Relaxed structures from a DFT study of interstitial F in amorphous In-Zn oxide (In:Zn = 1:2)

They can include metastable forms and reference structures, such as a clean host or a free molecule. Learned potentials proposed many of the starting structures, and made any amorphous part.

A periodic cell (In24O84Zn48), relaxed in r2SCAN:
156
Lattice="12.459 0 0 0 12.459 0 0 0 12.459" pbc="T T T"
O 5.955 1.409 0.066
In 12.315 6.794 0.146
Zn 1.806 10.845 0.198
O 7.948 11.744 0.245
Zn 1.612 4.052 0.263
Zn 11.963 1.956 0.365
In 5.243 3.492 0.366
Zn 8.186 2.222 0.462
Zn 2.832 1.532 0.732
O 10.141 2.844 0.711
O 7.339 4.028 0.746
Zn 4.851 9.38 0.71
Zn 7.92 9.759 0.837
Zn 11.501 9.515 1.028
In 9.863 12.26 0.982
In 9.494 4.842 1.103
O 4.667 5.728 1.063
O 5.273 11.254 1.195
O 11.553 5.243 1.254
In 6.593 6.611 1.301
O 1.234 2.432 1.394
O 8.775 6.808 1.398
O 3.022 9.76 1.416
O 9.742 10.2 1.535
Zn 6.685 0.166 1.604
O 0.434 10.74 1.564
O 6.468 8.718 1.693
O 11.461 0.791 1.946
O 0.006 7.99 1.93
O 8.58 1.141 2.148
Zn 1.597 8.955 2.394
O 5.111 3.454 2.483
O 3.475 1.022 2.575
Zn 3.815 5.002 2.689
In 3.722 11.416 2.659
In 10.35 2.458 2.839
O 1.839 4.877 2.918
Zn 6.985 4.009 2.979
Zn 12.279 5.125 2.995
O 9.01 4.163 3.098
In 0.076 11.918 3.213
O 6.873 5.981 3.271
In 1.558 2.733 3.407
Zn 9.398 10.049 3.42
Zn 6.363 9.243 3.529
O 6.408 0.389 3.582
Zn 8.74 6.518 3.618
Zn 11.567 8.108 3.729
O 11.994 3.353 3.819
O 10.15 11.805 3.905
In 4.939 1.994 3.994
O 9.623 8.214 4.12
O 4.776 10.367 4.1
O 2.084 11.287 4.051
O 2.139 8.224 4.155
In 8.427 0.483 4.32
O 12.089 9.957 4.263
Zn 1.896 6.244 4.438
O 0.707 1.021 4.523
O 3.897 5.647 4.523
O 12.191 6.427 4.468
O 7.704 10.285 4.487
Zn 5.73 6.156 4.792
Zn 3.876 8.706 4.772
O 9.728 2.068 4.897
O 3.043 2.731 4.878
O 6.583 3.249 4.866
O 5.717 8.096 4.953
Zn 2.519 0.412 5.227
Zn 8.61 3.716 5.197
Zn 1.369 9.832 5.154
O 9.037 5.686 5.432
In 6.007 11.548 5.404
Zn 11.074 11.107 5.463
O 4.595 0.682 5.654
Zn 8.672 9 5.735
In 11.748 2.022 5.777
Zn 3.449 4.364 5.945
In 11.032 5.902 6.133
O 7.765 0.047 6.286
O 1.862 5.605 6.413
O 11.48 0.033 6.741
Zn 6.131 3.913 6.731
O 11.516 3.932 6.655
O 6.043 5.908 6.68
O 10.059 10.002 6.692
O 3.549 8.517 6.787
O 1.089 9.643 7.043
In 5.67 8.297 7.057
O 2.589 12.232 7.119
O 8.101 3.48 7.207
O 7.811 8.145 7.201
O 5.372 10.55 7.171
Zn 0.979 4.117 7.289
In 1.705 7.539 7.304
O 0.864 2.15 7.365
In 8.033 6.011 7.397
O 11.957 7.372 7.433
Zn 7.696 1.575 7.537
O 4.378 3.492 7.489
Zn 3.251 10.407 7.485
Zn 0.753 0.112 7.635
In 4.087 1.373 7.582
Zn 11.678 9.332 7.586
In 9.661 11.675 7.931
Zn 9.992 3.557 8.008
O 9.947 5.544 8.036
O 9.315 1.119 8.519
O 6.05 1.071 8.587
Zn 6.237 11.557 8.581
O 8.036 10.857 9.046
Zn 11.019 6.696 9.117
O 5.903 8.517 9.148
Zn 7.994 8.884 9.075
O 1.739 4.238 9.159
O 7.12 5.623 9.22
O 11.156 10.568 9.159
O 1.863 7.642 9.338
O 3.225 1.68 9.459
O 11.012 3.005 9.533
O 3.099 10.546 9.486
O 0.767 0.33 9.611
In 0.664 2.428 9.551
O 9.596 7.926 9.673
In 3.761 3.699 9.837
Zn 1.661 9.339 10.004
Zn 2.654 12.384 10.094
Zn 1.628 5.925 10.18
In 5.625 6.753 10.182
Zn 4.687 9.665 10.233
Zn 9.878 1.566 10.313
Zn 6.383 1.672 10.446
O 3.842 5.742 10.359
Zn 10.82 9.255 10.447
O 5.679 11.343 10.538
O 12.102 6.075 10.562
Zn 12.014 11.697 10.61
O 5.705 3.529 10.685
In 7.659 4.437 10.828
O 8.195 2.338 10.944
Zn 11.235 4.339 10.951
Zn 7.609 11.044 10.951
O 0.586 10.159 11.296
O 9.536 5.231 11.429
O 0.284 3.159 11.507
O 7.966 9.171 11.458
O 10.828 0.398 11.611
O 4.481 8.275 11.633
O 6.978 6.402 11.728
In 8.96 7.336 11.676
Zn 4.857 12.276 12.032
O 3.304 3.173 12.109
O 10.905 8.301 12.076
O 2.881 12.37 12.074
Zn 3.554 6.616 12.195
O 1.753 5.976 12.295

A periodic cell (FIn24O84Zn48, charge -1), relaxed in r2SCAN:
157
Lattice="12.459 0 0 0 12.459 0 0 0 12.459" pbc="T T T"
O 5.899 1.342 0.043
Zn 1.638 4.026 0.233
In 12.357 6.8 0.152
Zn 1.59 10.876 0.205
O 8.008 11.761 0.259
Zn 11.951 1.957 0.38
In 5.263 3.422 0.371
Zn 8.284 2.211 0.458
Zn 2.817 1.508 0.715
O 10.179 2.921 0.709
O 7.382 3.994 0.726
Zn 4.666 9.295 0.837
Zn 7.832 9.77 0.826
O 4.778 5.503 0.932
In 9.486 4.887 1.094
Zn 11.454 9.457 1.143
In 9.959 12.189 1.083
O 5.259 11.198 1.208
O 11.534 5.32 1.299
In 6.566 6.611 1.298
O 12.437 11.09 1.264
O 1.24 2.438 1.393
O 8.749 6.833 1.409
O 2.813 9.954 1.417
Zn 6.693 0.152 1.559
O 9.652 10.118 1.566
O 6.418 8.704 1.692
O 0.146 8.044 1.933
O 11.433 0.919 2.041
F 3.648 7.527 2.008
O 8.595 1.177 2.136
Zn 1.957 8.523 2.38
O 5.145 3.423 2.505
O 3.476 1.041 2.563
Zn 3.855 5.07 2.634
In 3.717 11.443 2.671
In 10.352 2.545 2.854
O 1.864 4.89 2.922
Zn 6.99 4.013 2.979
Zn 12.303 5.168 3.01
O 9.009 4.228 3.11
In 0.123 11.945 3.145
O 6.859 5.99 3.277
In 1.556 2.756 3.401
Zn 9.303 10.014 3.442
O 6.405 0.355 3.547
Zn 6.311 9.177 3.534
Zn 8.745 6.517 3.617
Zn 11.636 8.154 3.737
O 12.011 3.415 3.851
O 10.039 11.794 3.852
In 4.951 1.975 3.993
O 2.065 11.347 4.038
O 9.67 8.191 4.144
O 4.743 10.344 4.107
O 12.084 10.036 4.189
In 8.404 0.565 4.292
O 2.102 8.192 4.325
O 0.683 1.049 4.505
O 3.924 5.561 4.525
Zn 1.938 6.192 4.478
O 12.204 6.459 4.485
O 7.647 10.181 4.54
Zn 5.728 6.141 4.814
Zn 3.866 8.701 4.832
O 9.732 2.111 4.902
O 3.023 2.667 4.899
O 6.623 3.215 4.877
O 5.692 8.072 5.002
Zn 1.343 9.886 5.12
Zn 2.502 0.48 5.229
Zn 8.61 3.744 5.224
Zn 11.025 11.161 5.39
In 6.034 11.517 5.389
O 9.025 5.703 5.46
O 4.638 0.666 5.654
In 11.748 2.049 5.774
Zn 8.696 8.952 5.768
Zn 3.461 4.31 5.956
In 11.024 5.929 6.136
O 7.782 0.059 6.257
O 1.889 5.591 6.433
O 11.474 0.044 6.705
Zn 6.15 3.896 6.742
O 11.518 3.96 6.669
O 6.06 5.884 6.695
O 10.079 10.017 6.652
O 3.567 8.525 6.848
O 1.09 9.671 7.02
In 5.69 8.309 7.098
O 2.59 12.242 7.102
O 8.117 3.478 7.235
O 5.388 10.553 7.174
Zn 0.979 4.125 7.307
In 1.7 7.56 7.268
O 7.831 8.144 7.26
O 0.847 2.154 7.365
In 8.031 6.009 7.439
O 11.958 7.396 7.425
Zn 7.715 1.563 7.544
O 4.399 3.463 7.487
Zn 3.263 10.423 7.482
Zn 0.743 0.109 7.617
In 4.122 1.346 7.584
Zn 11.685 9.366 7.582
In 9.669 11.665 7.92
Zn 10.001 3.582 8.024
O 9.956 5.569 8.059
O 9.332 1.106 8.526
O 6.073 1.057 8.592
Zn 6.24 11.543 8.597
Zn 11.048 6.716 9.131
Zn 8.025 8.894 9.149
O 11.147 10.586 9.147
O 8.043 10.87 9.053
O 1.749 4.221 9.167
O 7.104 5.613 9.248
O 5.909 8.511 9.186
O 1.848 7.632 9.307
O 3.239 1.659 9.446
O 11.007 3.01 9.546
O 3.14 10.559 9.486
O 0.756 0.33 9.597
In 0.655 2.427 9.553
O 9.679 7.986 9.713
In 3.77 3.673 9.861
Zn 1.721 9.341 9.965
Zn 2.642 12.384 10.096
Zn 1.679 5.927 10.184
In 5.604 6.747 10.218
Zn 9.881 1.556 10.324
Zn 4.717 9.665 10.291
O 3.83 5.724 10.373
Zn 6.386 1.63 10.474
Zn 11.009 9.244 10.492
O 12.136 6.073 10.567
O 5.699 11.352 10.556
Zn 11.978 11.73 10.606
O 5.719 3.494 10.683
In 7.654 4.434 10.862
O 8.2 2.321 10.955
Zn 11.237 4.349 10.965
Zn 7.644 11.086 10.964
O 0.525 10.104 11.189
O 9.541 5.261 11.418
O 7.927 9.18 11.437
O 0.281 3.155 11.509
O 10.832 0.428 11.655
O 6.999 6.426 11.733
In 8.975 7.377 11.688
O 4.435 8.272 11.661
O 3.307 3.122 12.083
O 10.923 8.275 12.138
Zn 4.785 12.199 12.054
O 2.808 12.342 12.068
O 1.774 5.948 12.309
Zn 3.578 6.595 12.303

A periodic cell (FIn24O84Zn48, charge -1), relaxed in HSE06:
157
Lattice="12.459 0 0 0 12.459 0 0 0 12.459" pbc="T T T"
O 5.9 1.351 0.035
Zn 1.628 4.007 0.218
In 12.352 6.796 0.162
Zn 1.622 10.876 0.21
O 8.004 11.75 0.264
Zn 11.943 1.943 0.391
In 5.265 3.425 0.371
Zn 8.276 2.232 0.458
Zn 2.829 1.502 0.728
O 10.177 2.928 0.72
O 7.374 4.004 0.73
Zn 4.677 9.29 0.827
Zn 7.85 9.757 0.836
O 4.79 5.5 0.929
In 9.481 4.888 1.105
Zn 11.474 9.48 1.13
In 9.933 12.201 1.084
O 5.262 11.191 1.21
O 11.518 5.336 1.306
In 6.57 6.607 1.289
O 0.025 11.095 1.278
O 1.241 2.422 1.399
O 8.741 6.826 1.397
O 2.835 9.947 1.428
Zn 6.686 0.151 1.556
O 9.67 10.139 1.57
O 6.417 8.691 1.698
O 0.142 8.051 1.93
O 11.41 0.901 2.046
F 3.595 7.479 1.995
O 8.588 1.182 2.126
Zn 1.951 8.526 2.381
O 5.133 3.413 2.496
O 3.504 1.015 2.557
Zn 3.851 5.062 2.631
In 3.725 11.43 2.673
In 10.343 2.538 2.851
O 1.855 4.881 2.937
Zn 6.978 4.021 2.977
Zn 12.298 5.168 3.016
O 9.01 4.222 3.103
In 0.13 11.95 3.142
O 6.856 5.999 3.267
In 1.531 2.761 3.399
Zn 9.303 10.026 3.445
O 6.409 0.361 3.544
Zn 6.298 9.175 3.542
Zn 8.738 6.522 3.623
Zn 11.632 8.163 3.736
O 11.997 3.406 3.838
O 10.007 11.806 3.867
In 4.951 1.968 3.978
O 2.066 11.36 4.032
O 9.666 8.201 4.144
O 4.74 10.351 4.117
O 12.068 10.064 4.191
In 8.393 0.581 4.289
O 2.102 8.199 4.329
O 0.664 1.052 4.501
O 3.926 5.555 4.519
Zn 1.943 6.195 4.482
O 12.19 6.463 4.487
O 7.636 10.176 4.537
Zn 5.724 6.147 4.814
O 9.734 2.111 4.892
O 3.011 2.653 4.867
O 6.621 3.212 4.857
Zn 3.862 8.71 4.852
O 5.683 8.073 5.016
Zn 1.329 9.893 5.106
Zn 2.51 0.495 5.216
Zn 8.608 3.746 5.216
Zn 11.004 11.194 5.395
In 6.034 11.527 5.382
O 9.033 5.705 5.46
O 4.647 0.676 5.646
In 11.74 2.053 5.77
Zn 8.694 8.975 5.772
Zn 3.463 4.295 5.934
In 11.022 5.933 6.13
O 7.759 0.068 6.227
O 1.896 5.601 6.44
O 11.48 0.059 6.715
Zn 6.165 3.89 6.733
O 11.515 3.969 6.655
O 6.083 5.868 6.685
O 10.088 10.029 6.662
O 3.573 8.534 6.863
O 1.097 9.655 7.006
In 5.694 8.338 7.096
O 2.601 12.265 7.096
O 8.129 3.457 7.224
O 5.402 10.563 7.17
Zn 0.976 4.141 7.313
In 1.71 7.565 7.273
O 7.825 8.143 7.255
O 0.816 2.176 7.374
In 8.026 6.018 7.434
O 11.964 7.382 7.418
Zn 7.749 1.538 7.538
O 4.405 3.448 7.452
Zn 3.268 10.441 7.489
Zn 0.758 0.144 7.618
In 4.16 1.348 7.577
Zn 11.697 9.352 7.564
Zn 9.997 3.61 8.014
O 9.946 5.586 8.04
In 9.711 11.634 7.969
O 6.097 1.054 8.587
O 9.333 1.053 8.553
Zn 6.272 11.545 8.597
Zn 11.047 6.709 9.124
Zn 8.03 8.875 9.148
O 8.063 10.846 9.059
O 1.74 4.199 9.186
O 7.117 5.612 9.249
O 5.904 8.481 9.178
O 11.179 10.569 9.159
O 1.817 7.63 9.304
O 3.317 1.649 9.442
In 0.597 2.446 9.548
O 10.976 3.025 9.548
O 3.138 10.562 9.486
O 0.762 0.365 9.605
O 9.684 7.978 9.727
In 3.753 3.66 9.888
Zn 1.73 9.342 9.968
Zn 2.649 12.405 10.095
Zn 1.665 5.925 10.187
In 5.603 6.725 10.208
Zn 9.864 1.562 10.335
Zn 4.719 9.651 10.277
O 3.833 5.714 10.362
Zn 6.38 1.66 10.463
Zn 11.014 9.231 10.505
O 5.702 11.333 10.55
O 12.12 6.069 10.579
Zn 12.004 11.735 10.613
O 5.71 3.516 10.693
In 7.644 4.448 10.873
O 8.193 2.35 10.953
Zn 11.22 4.351 10.986
Zn 7.63 11.05 10.974
O 0.538 10.107 11.2
O 9.523 5.261 11.437
O 0.261 3.14 11.51
O 7.942 9.16 11.455
O 10.823 0.414 11.659
O 6.992 6.431 11.725
In 8.982 7.366 11.694
O 4.427 8.267 11.655
O 3.311 3.122 12.091
O 10.928 8.268 12.148
Zn 4.806 12.192 12.054
O 2.828 12.345 12.064
O 1.76 5.941 12.302
Zn 3.577 6.581 12.301

A periodic cell (In24O84Zn48), relaxed in HSE06:
156
Lattice="12.459 0 0 0 12.459 0 0 0 12.459" pbc="T T T"
O 5.944 1.405 0.053
Zn 1.61 4.032 0.238
In 12.316 6.791 0.153
Zn 1.807 10.844 0.204
O 7.954 11.738 0.248
Zn 11.958 1.946 0.377
In 5.247 3.48 0.365
Zn 8.193 2.241 0.46
Zn 2.844 1.524 0.744
O 10.146 2.861 0.719
O 7.327 4.032 0.748
Zn 4.843 9.361 0.716
Zn 7.925 9.753 0.844
Zn 11.499 9.509 1.046
In 9.857 12.26 0.989
In 9.486 4.848 1.114
O 4.669 5.728 1.062
O 5.274 11.238 1.195
O 11.532 5.269 1.263
In 6.588 6.609 1.292
O 1.241 2.423 1.399
O 8.759 6.802 1.388
O 3.021 9.765 1.429
O 9.746 10.211 1.543
Zn 6.679 0.163 1.59
O 0.432 10.748 1.569
O 6.463 8.706 1.698
O 0.015 7.992 1.933
O 11.447 0.786 1.956
O 8.586 1.15 2.133
Zn 1.596 8.966 2.407
O 5.101 3.441 2.472
O 3.508 0.996 2.567
Zn 3.812 4.991 2.684
In 3.733 11.406 2.662
In 10.343 2.46 2.834
O 1.831 4.876 2.932
Zn 6.973 4.02 2.974
Zn 12.275 5.135 2.999
O 9.006 4.159 3.089
In 0.085 11.925 3.206
O 6.866 5.992 3.263
In 1.529 2.746 3.404
Zn 9.387 10.059 3.426
Zn 6.347 9.233 3.537
O 6.42 0.392 3.569
Zn 8.729 6.529 3.624
Zn 11.571 8.121 3.738
O 11.98 3.355 3.805
O 10.118 11.817 3.909
In 4.944 1.983 3.977
O 2.087 11.309 4.045
O 9.626 8.221 4.122
O 4.775 10.374 4.11
O 2.135 8.234 4.17
In 8.42 0.507 4.31
O 12.079 9.992 4.261
Zn 1.901 6.246 4.445
O 0.682 1.029 4.515
O 3.898 5.63 4.516
O 12.181 6.434 4.475
O 7.69 10.265 4.49
O 3.026 2.702 4.846
O 6.579 3.247 4.846
Zn 5.722 6.159 4.794
Zn 3.869 8.722 4.796
O 9.733 2.073 4.884
O 5.699 8.093 4.967
Zn 1.357 9.855 5.149
Zn 2.528 0.449 5.21
Zn 8.606 3.722 5.187
O 9.042 5.69 5.432
In 6.015 11.555 5.395
Zn 11.048 11.145 5.461
O 4.62 0.693 5.647
Zn 8.677 9.015 5.743
In 11.738 2.027 5.774
Zn 3.449 4.34 5.925
In 11.026 5.907 6.128
O 7.753 0.055 6.249
O 1.874 5.614 6.422
O 11.512 3.942 6.642
O 11.487 0.048 6.749
Zn 6.146 3.907 6.725
O 6.064 5.894 6.673
O 10.072 10.012 6.699
O 3.556 8.527 6.805
O 1.095 9.629 7.034
In 5.675 8.321 7.055
O 2.604 12.257 7.104
O 8.113 3.459 7.195
O 7.807 8.142 7.197
O 5.391 10.558 7.165
Zn 0.976 4.134 7.295
In 1.715 7.546 7.307
O 0.831 2.173 7.373
In 8.028 6.018 7.393
O 11.964 7.358 7.428
Zn 7.734 1.548 7.53
O 4.385 3.474 7.457
Zn 3.265 10.43 7.49
Zn 0.772 0.146 7.63
In 4.136 1.367 7.577
Zn 11.689 9.319 7.572
Zn 9.988 3.589 7.999
O 9.937 5.564 8.016
In 9.705 11.642 7.979
O 9.318 1.062 8.547
O 6.083 1.064 8.58
Zn 6.271 11.555 8.581
Zn 11.018 6.69 9.114
O 5.899 8.488 9.141
Zn 7.999 8.864 9.074
O 8.057 10.832 9.052
O 1.732 4.212 9.177
O 7.133 5.618 9.222
O 11.181 10.549 9.174
O 1.829 7.637 9.334
O 3.317 1.661 9.455
In 0.599 2.447 9.543
O 10.977 3.021 9.538
O 3.105 10.553 9.484
O 0.774 0.368 9.613
O 9.602 7.919 9.69
In 3.747 3.68 9.858
Zn 1.677 9.345 9.999
Zn 2.658 12.405 10.097
Zn 1.61 5.919 10.179
In 5.625 6.73 10.168
Zn 4.692 9.651 10.223
Zn 9.86 1.568 10.326
O 3.847 5.729 10.341
Zn 6.378 1.692 10.438
Zn 10.823 9.241 10.464
O 5.686 11.325 10.533
O 12.086 6.066 10.574
Zn 12.036 11.707 10.608
O 5.698 3.544 10.694
In 7.646 4.447 10.84
O 8.187 2.363 10.946
Zn 11.214 4.339 10.98
Zn 7.601 11.015 10.96
O 0.595 10.164 11.293
O 9.513 5.233 11.448
O 0.265 3.146 11.506
O 7.986 9.155 11.475
O 10.823 0.387 11.619
O 4.467 8.272 11.628
O 6.967 6.407 11.722
In 8.961 7.327 11.683
Zn 4.863 12.254 12.032
O 3.312 3.17 12.112
O 10.91 8.287 12.092
O 2.885 12.367 12.074
Zn 3.558 6.594 12.18
O 1.744 5.97 12.288
